Relaxed structures: amorphous SiO2/HfO2 with an oxide layer of 75% Zr and 25% Cs

Each slab has the added oxide between SiO2 below and HfO2 above. Learned potentials melted, quenched and relaxed it. DFT then relaxed only its middle, for up to 12 steps.

A slab (Cs2Hf24O109Si24Zr6), relaxed in r2SCAN:
165
Lattice="10.5 0 0 0 10.5 0 0 0 29" pbc="T T F"
O 1.002 2.716 5.09
O 2.278 7.878 5.112
O 2.104 0.169 5.153
O 9.487 4.816 5.207
O 1.642 5.239 5.219
O 3.65 2.209 5.355
O 10.461 9.365 5.415
Si 0.465 4.179 5.632
Si 2.14 1.703 5.705
Si 1.547 9.244 5.694
O 4.192 6.049 5.797
Si 2.596 6.413 5.817
O 9.032 7.354 5.798
O 7.857 9.764 5.761
O 6.905 5.936 5.855
O 5.622 3.816 5.954
O 6.033 1.217 6.127
Si 8.516 5.862 6.068
Si 9.152 8.893 6.226
Si 4.952 2.414 6.303
Si 5.515 5.344 6.47
Si 6.982 0.121 6.829
O 0.287 3.91 7.222
O 2.01 1.713 7.341
O 1.738 9.137 7.297
O 2.138 6.531 7.372
O 8.753 5.523 7.632
O 6.092 9.52 7.659
O 8.085 0.843 7.813
O 4.447 2.524 7.853
O 9.304 9.105 7.862
O 5.449 5.414 8.106
O 3.814 0.083 8.221
Si 2.284 7.912 8.194
Si 9.769 4.477 8.323
Si 3.244 1.565 8.383
O 3.886 8.082 8.443
Si 4.805 9.402 8.63
O 9.111 3.128 8.769
O 6.612 2.937 8.857
Si 7.967 2.043 8.954
Si 5.983 4.386 9.29
O 0.992 7.678 9.28
Si 9.754 8.525 9.318
O 0.077 5.196 9.551
O 8.812 7.287 9.699
O 2.723 1.853 9.851
O 7.236 5.118 10.027
O 2.625 5.73 10.229
O 5.095 9.624 10.196
O 4.737 4.163 10.28
Si 1.091 6.213 10.256
O 8.284 1.508 10.44
O 6.247 7.454 10.412
O 9.971 9.505 10.515
Si 7.604 6.606 10.577
O 0.311 2.458 10.8
Si 1.857 2.225 11.164
Si 3.567 4.769 11.223
Si 5.864 8.757 11.348
Si 9.351 2.211 11.498
O 2.56 3.584 11.739
O 0.753 6.803 11.695
O 7.236 9.505 11.719
O 2.361 9.019 11.896
O 8.84 3.576 12.121
O 8.001 6.468 12.113
O 1.876 1.064 12.269
Zr 9.036 9.7 12.417
O 4.356 0.497 12.467
O 4.19 5.496 12.485
O 9.49 1.082 12.654
Si 1.499 7.886 12.723
O 5.094 8.3 12.684
Si 2.89 10.357 12.715
Zr 7.483 4.724 13.115
O 6.143 3.212 13.152
O 0.182 8.616 13.391
O 2.408 7.106 13.762
Zr 5.119 1.734 13.859
Zr 4.535 6.861 13.974
O 2.708 10.001 14.276
O 6.204 5.743 14.432
O 8.482 9.541 14.367
O 8.604 4.886 14.716
O 6.44 0.748 14.846
Cs 1.573 4.589 15.019
O 3.497 2.094 15.055
Cs 8.981 2.222 15.425
Zr 10.035 8.971 15.422
O 6.744 7.91 15.739
O 4.058 6.813 15.933
O 0.641 0.01 15.964
Hf 2.755 0.541 15.982
Zr 7.662 6.127 16.003
O 9.602 7.142 16.208
Hf 6.871 9.857 16.206
O 4.477 10.246 16.575
O 8.799 9.814 16.898
O 6.378 5.704 17.582
Hf 4.83 7.053 17.685
O 6.696 0.861 17.774
O 1.759 1.091 17.791
O 8.796 5.241 17.795
O 1.177 5.376 17.871
Hf 10.325 0.182 18.131
Hf 10.258 6.697 18.098
O 0.618 8.637 18.077
O 6.231 8.748 18.069
O 9.341 1.899 18.373
O 3.606 8.505 18.411
Hf 4.877 10.448 18.592
O 4.212 1.859 18.711
O 3.934 5.689 18.831
Hf 7.432 5.34 19.314
Hf 7.685 1.524 19.381
Hf 2.232 5.194 19.519
O 8.824 7.097 19.49
O 8.834 10.181 19.539
Hf 2.506 1.615 19.592
Hf 7.543 8.661 19.648
Hf 2.084 8.816 19.59
O 6.952 3.435 19.814
O 0.955 0.021 19.989
O 1.533 3.379 20.013
O 1.223 6.918 20.023
O 6.303 6.919 20.05
O 3.45 10.335 20.042
O 6.312 10.409 20.119
O 2.314 1.673 21.706
O 7.561 1.669 21.694
O 2.317 5.171 21.713
O 7.564 5.176 21.697
O 2.314 8.666 21.706
O 7.563 8.668 21.701
O 5.035 1.661 21.895
O 10.29 1.671 21.896
O 5.04 5.165 21.903
O 10.291 5.168 21.9
O 5.038 8.662 21.901
O 10.289 8.669 21.894
Hf 0.908 3.42 22.195
Hf 6.151 3.413 22.178
Hf 0.908 6.919 22.191
Hf 6.157 6.915 22.189
Hf 0.906 10.419 22.186
Hf 6.152 10.414 22.184
Hf 3.57 1.661 23.291
Hf 8.817 1.668 23.28
Hf 3.573 5.162 23.296
Hf 8.818 5.168 23.283
Hf 3.57 8.66 23.292
Hf 8.821 8.668 23.283
O 7.526 3.421 23.646
O 2.278 3.413 23.67
O 4.722 3.408 23.714
O 9.966 3.417 23.716
O 2.278 6.92 23.668
O 4.722 6.91 23.719
O 7.528 6.92 23.662
O 9.967 6.92 23.71
O 2.279 10.418 23.658
O 4.721 10.411 23.716
O 7.526 10.424 23.652
O 9.967 10.418 23.709

A slab (Cs2Hf24O109Si24Zr6), relaxed in r2SCAN:
165
Lattice="10.5 0 0 0 10.5 0 0 0 29" pbc="T T F"
O 3.56 4.599 5.009
O 1.228 3.155 5.212
O 5.62 2.829 5.335
O 6.222 5.467 5.263
O 1.014 5.761 5.362
O 0.452 0.403 5.606
O 6.392 0.08 5.72
Si 5.069 4.354 5.655
Si 2.032 4.522 5.661
O 8.871 6.285 5.677
O 6.923 8.059 5.784
O 0.21 8.219 5.867
Si 7.275 6.494 6.018
Si 0.953 1.858 6.173
Si 10.4 6.647 6.163
Si 6.131 1.59 6.287
Si 10.399 9.663 6.539
Si 7.186 9.444 6.599
O 8.786 9.761 6.709
O 2.431 1.623 6.782
O 7.603 1.926 6.846
O 10.278 2.245 7.227
O 4.848 4.446 7.262
O 2.263 4.556 7.273
O 5.017 1.381 7.441
O 8.531 4.134 7.602
O 7.056 6.276 7.61
Si 8.781 2.547 7.734
O 0.083 6.417 7.773
Si 3.51 1.493 7.974
O 0.661 9.747 7.985
O 6.623 9.384 8.134
Si 3.548 4.322 8.231
Si 7.683 5.137 8.54
O 3.064 0.186 8.784
O 8.501 1.263 8.889
O 3.448 2.837 8.879
Si 7.547 10.413 9.222
Si 10.385 6.041 9.322
Si 1.529 10.252 9.277
O 3.643 5.423 9.383
O 8.807 5.796 9.508
O 6.655 4.542 9.627
O 0.67 4.693 9.806
O 8.32 9.182 10.046
O 0.607 0.831 10.088
O 6.42 0.517 10.2
O 1.95 9.056 10.266
O 0.259 7.172 10.429
O 4.598 9.232 10.664
O 6.861 6.9 10.905
Si 3.654 5.561 10.992
Si 6.62 5.284 11.102
Si 3.2 8.665 11.193
O 3.279 7.07 11.333
Si 7.749 8.224 11.253
Si 0.988 4.379 11.389
Si 5.675 10.207 11.376
Si 10.475 1.409 11.514
O 5.082 5.16 11.616
O 0.749 2.852 11.748
O 2.551 4.629 11.686
O 8.912 1.807 11.757
Si 10.421 7.029 12.024
O 6.774 9.208 12.122
O 7.553 4.589 12.197
O 8.935 7.67 12.228
O 0.064 5.411 12.285
O 5.034 0.717 12.403
O 0.507 0.457 12.699
O 2.986 9.207 12.696
O 0.813 7.807 13.113
Zr 8.164 2.99 13.323
Si 2.043 8.585 13.858
O 6.553 2.243 14.236
O 9.836 2.401 14.25
Cs 5.989 6.691 14.254
Zr 4.881 1.054 14.354
Zr 1.152 1.378 14.401
O 3.097 1.975 14.428
O 2.875 7.571 14.821
O 1.677 9.797 14.864
O 4.877 9.767 15.13
O 8.142 4.147 15.232
Cs 9.091 9.204 15.422
O 1.314 3.547 15.464
O 4.768 4.321 15.535
Hf 3.173 3.341 16.141
Zr 9.857 3.209 16.235
O 0.587 1.227 16.293
Zr 6.486 3.344 16.274
Zr 3.666 8.711 16.302
O 4.831 1.86 16.36
O 8.119 1.938 16.536
O 5.176 7.65 17.042
O 10.274 4.753 17.604
O 2.922 4.87 17.732
O 3.063 10.147 17.729
O 6.18 4.925 17.751
O 2.8 2.266 17.933
O 2.733 7.465 17.932
O 10.174 7.595 17.91
O 6.408 10.327 18.021
O 9.742 10.306 18.099
O 9.919 2.332 18.212
Hf 4.565 6.092 18.212
Hf 1.022 0.941 18.289
O 6.343 2.421 18.254
Hf 1.042 6.239 18.299
Hf 4.696 0.99 18.357
Hf 8.104 1.058 18.431
Hf 2.884 8.824 19.55
Hf 9.784 8.762 19.495
Hf 2.853 3.58 19.583
Hf 9.864 3.794 19.601
Hf 6.512 3.895 19.628
Hf 6.463 8.909 19.602
O 1.205 9.931 19.623
O 8.218 4.84 19.673
O 4.582 4.74 19.798
O 1.165 4.812 19.796
O 4.707 7.404 19.844
O 4.59 9.962 19.777
O 8.029 7.605 19.925
O 8.072 10.083 19.916
O 1.201 2.195 19.988
O 4.437 2.151 19.994
O 8.131 2.32 20.04
O 1.135 7.43 20.023
O 2.86 3.365 21.663
O 6.362 3.369 21.66
O 9.854 3.372 21.664
O 2.876 8.615 21.656
O 6.369 8.618 21.656
O 9.862 8.62 21.662
O 2.865 0.84 21.852
O 6.369 0.843 21.851
O 9.867 0.842 21.854
O 2.868 6.088 21.855
O 6.368 6.09 21.858
O 9.868 6.093 21.866
Hf 1.116 1.955 22.145
Hf 4.616 1.957 22.14
Hf 8.116 1.961 22.143
Hf 1.121 7.203 22.145
Hf 4.62 7.206 22.142
Hf 8.117 7.209 22.148
Hf 2.866 4.619 23.248
Hf 6.365 4.62 23.248
Hf 2.87 9.868 23.241
Hf 6.369 9.871 23.24
Hf 9.867 9.872 23.245
Hf 9.864 4.62 23.252
O 1.11 3.323 23.618
O 4.615 3.326 23.615
O 8.109 3.327 23.621
O 1.125 8.574 23.612
O 4.624 8.576 23.613
O 8.114 8.578 23.62
O 1.118 0.515 23.671
O 4.617 0.518 23.665
O 8.12 0.521 23.668
O 1.12 5.765 23.678
O 4.614 5.769 23.673
O 8.115 5.77 23.677

A slab (Cs2Hf24O109Si24Zr6), relaxed in r2SCAN:
165
Lattice="10.5 0 0 0 10.5 0 0 0 29" pbc="T T F"
O 8.038 7.598 5.11
O 9.515 9.741 5.133
O 1.297 8.131 5.196
O 1.614 5.299 5.313
O 1.598 0.231 5.36
O 8.597 4.931 5.496
O 2.584 2.646 5.61
O 6.602 9.758 5.589
Si 8.099 9.102 5.74
Si 0.568 9.525 5.693
Si 1.216 6.733 6.037
O 4.185 0.449 6.071
O 0.085 3.268 6.108
Si 1.607 3.85 6.118
Si 8.619 6.443 6.074
Si 2.69 1.112 6.193
O 10.165 6.702 6.476
Si 9.147 3.828 6.572
O 7.977 2.748 6.737
Si 5.559 10.349 6.729
O 0.426 9.484 7.32
O 7.773 6.522 7.447
O 2.138 6.81 7.372
O 8.351 9.051 7.352
O 6.371 1.012 7.476
O 2.039 4.202 7.636
O 2.243 1.185 7.762
O 9.152 0.88 7.938
Si 7.746 1.691 7.933
O 5.19 9.317 7.961
O 9.245 4.48 8.08
Si 9.56 9.828 8.107
Si 2.451 5.575 8.384
Si 8.066 5.465 8.627
O 4.051 5.562 8.63
O 6.657 4.666 8.707
O 4.162 0.595 9.313
Si 2.601 0.966 9.35
O 7.54 2.104 9.495
Si 5.265 4.961 9.514
Si 5.092 9.792 9.497
O 9.727 9.467 9.643
O 1.659 5.504 9.813
O 8.648 6.173 9.921
O 1.443 0.024 9.954
O 4.73 3.542 9.968
O 6.574 10.175 10.027
Cs 10.405 3.033 10.361
O 0.938 7.802 10.396
O 2.758 2.117 10.54
O 4.296 8.925 10.607
Si 6.972 1.11 10.676
Si 0.528 9.329 10.716
O 5.638 5.934 10.758
Si 4.281 2.553 11.149
Si 1.263 6.416 11.136
O 5.655 1.685 11.365
Si 8.729 6.063 11.532
O 8.141 0.955 11.762
O 10.311 5.914 11.838
O 7.757 4.769 11.987
O 1.979 9.317 12.051
Si 3.64 9.361 12.052
O 10.049 9.527 12.057
Si 6.465 5.883 12.168
O 2.401 6.349 12.245
O 7.626 7.103 12.179
O 3.717 0.415 12.564
O 4.096 3.27 12.558
Si 9.293 0.306 12.706
O 0.016 1.397 12.732
Hf 1.79 0.598 13.23
O 4.267 8.404 13.165
O 5.444 5.694 13.366
Zr 3.647 6.671 13.864
O 8.728 0.106 14.193
O 2.154 2.244 14.294
Zr 3.999 3.316 14.541
Cs 8.331 3.167 14.597
O 2.765 4.807 14.734
O 1.578 10.322 15.044
O 2.152 7.441 15.161
O 9.208 8.159 15.625
O 7.526 5.588 15.829
O 4.379 6.413 15.844
O 5.454 3.781 15.864
Zr 9.119 10.018 16.108
Hf 1.759 1.655 16.214
O 3.766 2.037 16.227
O 0.272 5.525 16.352
O 10.243 1.341 16.502
Zr 2.224 5.729 16.495
Hf 2.244 8.952 16.462
Zr 9.037 6.474 16.638
O 4.187 9.22 16.558
Hf 5.838 5.716 16.94
O 0.289 9.278 17.389
O 7.587 10.064 17.367
O 1.356 3.113 17.601
O 6.972 7.493 17.587
O 2.264 0.368 17.724
Hf 5.025 2.652 17.711
O 2.179 7.401 17.802
O 3.441 4.591 17.852
Zr 5.544 9.048 17.94
O 8.257 2.227 18.199
O 6.252 4.139 18.204
O 5.563 0.736 18.282
Hf 10.258 2.087 18.497
O 8.634 5.731 18.503
O 4.804 7.019 18.623
Si 10.498 9.316 18.995
O 9.643 0.215 19.246
Hf 7.482 0.618 19.272
O 3.803 2.417 19.343
O 9.567 8.076 19.326
Hf 2.29 3.837 19.369
O 9.896 3.699 19.488
Hf 7.899 3.988 19.502
Hf 7.757 7.292 19.532
Hf 3.13 7.393 19.549
O 3.979 9.296 19.472
Hf 2.997 0.54 19.574
O 6.789 9.174 19.878
O 1.374 9.312 19.911
O 1.38 1.974 19.988
O 1.924 5.711 19.988
O 6.745 2.269 20.134
O 6.804 5.664 20.18
O 2.707 0.44 21.684
O 7.958 0.439 21.688
O 2.705 3.94 21.686
O 7.957 3.939 21.69
O 2.708 7.44 21.683
O 7.959 7.438 21.689
O 0.179 0.439 21.877
O 5.429 0.44 21.881
O 0.177 3.94 21.881
O 5.427 3.938 21.88
O 0.178 7.44 21.88
O 5.431 7.438 21.88
Hf 1.293 2.191 22.168
Hf 6.545 2.19 22.173
Hf 1.293 5.691 22.167
Hf 6.544 5.688 22.171
Hf 1.295 9.19 22.165
Hf 6.545 9.189 22.17
Hf 3.958 0.438 23.27
Hf 9.21 0.438 23.271
Hf 3.956 3.937 23.271
Hf 9.207 3.939 23.274
Hf 3.958 7.438 23.267
Hf 9.208 7.439 23.273
O 2.662 2.191 23.642
O 7.914 2.191 23.648
O 2.661 5.694 23.641
O 7.912 5.691 23.647
O 2.663 9.193 23.64
O 7.913 9.192 23.646
O 5.104 2.188 23.697
O 10.355 2.188 23.694
O 5.102 5.687 23.693
O 10.355 5.69 23.695
O 5.104 9.188 23.693
O 10.356 9.19 23.693

A slab (Cs2Hf24O109Si24Zr6), relaxed in r2SCAN:
165
Lattice="10.5 0 0 0 10.5 0 0 0 30" pbc="T T F"
O 3.55 8.438 5.443
O 6.117 7.909 5.504
O 0.806 8.001 5.637
O 8.722 7.001 5.675
O 2.307 5.9 5.884
O 5.354 0.035 6.102
O 6.654 5.325 6.145
Si 2.321 7.546 6.065
Si 4.986 8.916 6.129
Si 7.18 6.887 6.235
O 6.625 2.439 6.506
Si 10.06 7.42 6.541
Si 6.469 0.862 7.027
O 7.717 10.283 6.971
O 0.992 3.598 7.078
Si 6.401 3.985 7.088
Si 1.484 5.181 7.132
O 0.138 6.085 7.302
O 9.618 8.591 7.593
O 4.889 4.062 7.657
O 7.299 7.582 7.721
O 2.421 7.739 7.679
O 4.834 8.659 7.736
Si 8.091 9.01 7.958
O 7.447 4.266 8.287
Si 1.266 2.675 8.412
O 2.571 5.163 8.358
O 0.709 1.144 8.525
Si 3.432 8.661 8.53
O 2.777 10.134 8.522
O 2.889 2.609 8.604
O 6.251 1.048 8.651
Si 3.678 4.028 8.724
O 7.933 9.558 9.441
Si 1.605 0.158 9.52
O 0.808 3.396 9.83
Si 7.844 4.461 9.79
Si 6.806 0.136 9.916
O 8.823 3.253 10.089
O 3.573 8.183 10.068
O 4.121 4.562 10.227
O 8.541 5.882 10.155
O 0.766 9.543 10.385
O 2.435 1.074 10.531
O 5.661 9.653 10.524
O 5.644 6.823 10.55
O 6.568 4.3 10.731
Si 4.956 8.248 10.927
O 7.533 1.056 11.006
Si 10.162 3.33 10.973
Si 5.345 5.282 11.036
Si 9.158 6.061 11.655
O 10.004 7.445 11.655
Si 3.327 1.377 11.808
O 4.877 1.875 11.818
O 10.148 4.741 11.84
Si 0.068 8.994 11.787
O 9.996 1.98 11.873
O 9.299 9.95 12.107
Si 8.721 0.97 12.153
O 2.476 2.526 12.549
O 4.715 8.307 12.53
O 3.286 10.467 12.604
O 5.293 5.407 12.662
O 7.967 6.04 12.781
Cs 2.312 6.148 13.099
O 1.021 8.951 13.088
O 7.918 1.24 13.5
Zr 5.977 1.95 13.497
Si 4.325 9.602 13.481
O 6.967 3.686 13.589
Si 6.701 5.261 13.594
O 5.594 10.477 13.879
Si 2.438 2.488 14.171
O 1.516 3.768 14.473
Cs 7.636 8.59 14.614
O 1.762 1.12 14.711
O 4.027 2.539 14.653
O 3.547 9.08 14.787
Zr 1.386 9.701 14.953
O 6.533 5.9 15.055
O 9.979 9.842 15.433
O 0.505 6.096 15.927
O 9.441 2.764 16.207
O 5.953 3.561 16.204
Zr 0.502 4.135 16.152
O 4.294 0.554 16.649
O 1.973 8.463 16.574
O 7.435 0.928 16.708
O 4.787 7.282 16.738
Hf 9.514 0.579 16.869
Zr 4.306 2.49 16.867
O 2.328 3.355 16.872
Hf 3.993 9.093 16.947
Hf 7.624 2.959 17.144
Zr 5.78 5.631 17.082
O 0.915 0.636 17.405
Zr 1.187 6.892 17.728
O 7.652 4.873 17.999
O 4.403 4.503 18.11
O 0.519 4.819 18.121
O 8.729 9.752 18.309
O 6.065 2.231 18.479
O 5.629 9.395 18.486
O 8.726 1.939 18.587
O 3.023 9.448 18.722
Hf 7.009 0.369 18.803
O 3.454 2.121 18.815
Hf 2.232 3.982 18.805
O 2.61 6.04 18.922
O 0.144 7.893 19.006
Hf 1.902 0.666 19.125
O 5.962 6.47 19.132
O 1 2.569 19.635
Hf 7.574 5.462 19.978
Hf 4.35 5.759 20.11
Hf 9.499 9.048 20.103
O 0.325 0.15 20.203
Hf 4.439 9.424 20.207
Hf 9.694 2.069 20.296
Hf 4.922 2.474 20.262
O 5.731 0.596 20.424
O 5.945 4.261 20.484
O 8.342 0.381 20.643
O 3.324 3.968 20.647
O 8.313 7.367 20.614
O 8.637 3.853 20.651
O 3.741 7.561 20.723
O 3.192 0.432 20.769
O 9.735 2.198 22.348
O 4.487 5.69 22.349
O 9.735 5.695 22.348
O 4.489 9.191 22.344
O 9.742 9.193 22.348
O 4.486 2.201 22.35
O 1.956 2.194 22.539
O 7.207 2.195 22.542
O 1.957 5.692 22.539
O 7.208 5.693 22.545
O 1.962 9.194 22.547
O 7.212 9.192 22.537
Hf 3.073 0.445 22.829
Hf 8.325 0.445 22.825
Hf 3.076 3.944 22.831
Hf 8.325 3.944 22.831
Hf 3.076 7.442 22.826
Hf 8.328 7.443 22.83
Hf 0.487 2.194 23.933
Hf 5.738 2.193 23.935
Hf 0.49 5.693 23.934
Hf 5.739 5.692 23.936
Hf 0.488 9.192 23.936
Hf 5.741 9.191 23.928
O 4.442 0.446 24.3
O 6.883 0.441 24.35
O 9.689 0.447 24.301
O 4.443 3.951 24.309
O 9.694 3.951 24.306
O 4.445 7.444 24.299
O 9.696 7.445 24.305
O 1.632 0.445 24.358
O 1.637 3.941 24.356
O 6.887 3.94 24.36
O 1.638 7.441 24.356
O 6.888 7.445 24.357

A slab (Cs2Hf24O109Si24Zr6), relaxed in r2SCAN:
165
Lattice="10.5 0 0 0 10.5 0 0 0 30" pbc="T T F"
O 10.174 3.996 5.437
O 0.719 6.55 5.505
O 10.313 9.225 5.597
O 7.575 3.194 5.739
O 9.475 1.37 5.828
O 2.319 4.42 5.815
O 6.128 1.006 5.915
Si 9.132 2.937 6.145
O 4.923 3.544 6.089
Si 0.816 5 6.069
Si 0.765 8.012 6.208
O 2.261 8.677 6.268
Si 6.217 2.586 6.416
O 4.152 6.164 6.357
Si 10.264 0.127 6.482
O 5.412 8.695 6.491
Si 3.755 4.588 6.588
O 3.888 0.28 6.668
O 1.303 0.606 6.698
Si 5.433 10.312 6.809
Si 2.505 10.096 7.07
Si 4.936 7.294 7.234
O 9.269 3.171 7.749
O 0.504 5.069 7.667
O 6.242 6.45 7.681
O 0.287 7.834 7.753
O 9.679 10.195 7.944
O 6.409 2.52 8.041
O 8.171 8.088 8.102
O 3.454 4.271 8.152
O 6.099 10.469 8.292
Si 9.75 4.507 8.534
O 4.032 7.667 8.538
Si 9.619 8.668 8.502
O 8.523 5.543 8.661
Si 7.463 6.754 8.674
O 2.544 9.824 8.663
Si 6.594 1.3 9.102
Si 2.816 8.267 9.378
Si 3.032 5.208 9.486
O 2.202 6.685 9.48
O 7.935 1.294 10.027
O 10.099 4.041 10.042
O 5.35 1.492 10.121
O 6.762 7.009 10.072
O 9.678 8.573 10.138
O 2.094 4.214 10.324
O 4.396 5.304 10.38
O 2.969 8.811 10.882
Si 0.728 4.46 11.139
O 0.402 6.01 11.511
Si 6.397 7.27 11.599
Si 8.202 1.247 11.669
Si 5.262 1.601 11.714
Si 9.116 8.732 11.669
Si 4.749 4.818 11.9
O 5.317 8.449 11.852
O 5.042 3.193 12.002
O 8.919 10.306 11.982
O 7.758 7.954 12.144
Si 3.949 9.287 12.074
O 4.215 0.409 12.175
O 6.699 1.151 12.348
O 6 5.846 12.288
O 9.008 2.423 12.38
O 0.915 3.74 12.572
O 10.098 8.073 12.756
O 3.551 5.067 12.927
Si 0.099 6.534 13.007
O 3.295 8.781 13.447
O 9.683 5.465 13.828
O 1.429 6.855 13.884
Zr 9.722 3.345 14.108
Zr 2.533 3.808 14.114
Si 2.155 8.195 14.441
O 0.93 2.297 14.56
O 4.017 2.71 14.69
O 1.107 9.378 14.799
Cs 7.188 10.093 14.818
O 8.339 2.334 15.15
O 3.369 0.308 15.623
Zr 1.371 0.689 15.734
O 2.378 4.881 15.736
O 2.924 7.697 15.807
O 10.054 3.812 16.466
Cs 9.962 7.217 16.519
Zr 4.286 2.075 16.571
O 10.102 0.792 16.766
Hf 3.761 5.828 16.914
Zr 3.706 9.307 16.962
O 5.301 0.151 17.134
O 2.268 2.323 17.105
Zr 8.629 2.419 17.12
O 4.791 4.129 17.052
O 5.033 7.528 17.195
O 6.461 2.337 17.47
O 1.81 9.993 17.551
Hf 0.984 3.95 17.959
O 2.371 5.565 18.247
Hf 0.255 0.313 18.683
O 8.163 0.93 18.66
O 10.305 5.393 18.718
O 4.389 2.098 18.813
O 10.24 2.4 18.802
O 9.82 9.104 18.756
O 4.177 9.174 18.931
Hf 6.038 0.652 19.001
Hf 5.771 3.733 18.958
O 7.849 3.96 18.982
O 4.78 5.668 19.025
Hf 5.678 7.582 19.173
O 7.464 6.781 19.351
O 6.778 9.336 19.679
O 2.035 3.724 19.931
O 1.886 0.408 20.091
Hf 8.973 5.593 20.081
O 6.593 2.17 20.24
Hf 8.606 2.248 20.306
Hf 3.085 5.572 20.254
O 2.11 7.363 20.313
Hf 8.669 9.038 20.325
Hf 3.156 2.073 20.422
Hf 2.968 9.112 20.49
O 4.472 0.415 20.844
O 9.597 0.37 20.777
O 4.48 3.842 20.798
O 9.612 3.867 20.95
O 9.626 7.373 20.898
O 4.583 7.465 20.876
O 3.271 2.134 22.496
O 8.522 2.136 22.5
O 3.263 5.62 22.498
O 8.513 5.62 22.5
O 3.27 9.124 22.497
O 8.522 9.124 22.498
O 0.546 2.126 22.69
O 5.797 2.129 22.693
O 0.539 5.622 22.695
O 5.789 5.628 22.699
O 0.546 9.121 22.687
O 5.792 9.125 22.694
Hf 4.681 0.379 22.982
Hf 9.932 0.373 22.98
Hf 4.676 3.877 22.985
Hf 9.922 3.873 22.986
Hf 4.676 7.376 22.986
Hf 9.928 7.372 22.983
Hf 2.013 2.125 24.078
Hf 7.264 2.128 24.083
Hf 2.008 5.621 24.082
Hf 7.259 5.626 24.086
Hf 2.012 9.121 24.078
Hf 7.262 9.126 24.08
O 3.304 0.377 24.447
O 8.555 0.378 24.447
O 0.865 0.371 24.505
O 6.115 0.377 24.508
O 0.858 3.872 24.512
O 3.3 3.874 24.456
O 6.108 3.877 24.514
O 8.55 3.877 24.461
O 0.861 7.374 24.51
O 3.3 7.373 24.453
O 6.111 7.38 24.516
O 8.552 7.374 24.451
